Relaxed surfaces of CoRh4Pd2 (R-3m)

Miller indices refer to the conventional cell with roughly a = 2.7 Å, c = 45.6 Å. A slab's termination, or an adsorbate's site, needn't be the most stable one. Unless it was free, the lattice is the bulk crystal's, which may come from another functional.

A (0001) slab (1 Co, 2 Pd and 4 Rh atoms, net moment 1.6 μB), relaxed in PBEsol:
7
Lattice="2.6711 0 0 -1.3355 2.3132 0 0 0 27.2475" pbc="T T F"
Pd 0 0 7.178
Rh 0 1.542 9.429
Rh 1.336 0.771 11.585
Co 0 0 13.624
Rh 0 1.542 15.662
Rh 1.336 0.771 17.819
Pd 0 0 20.07
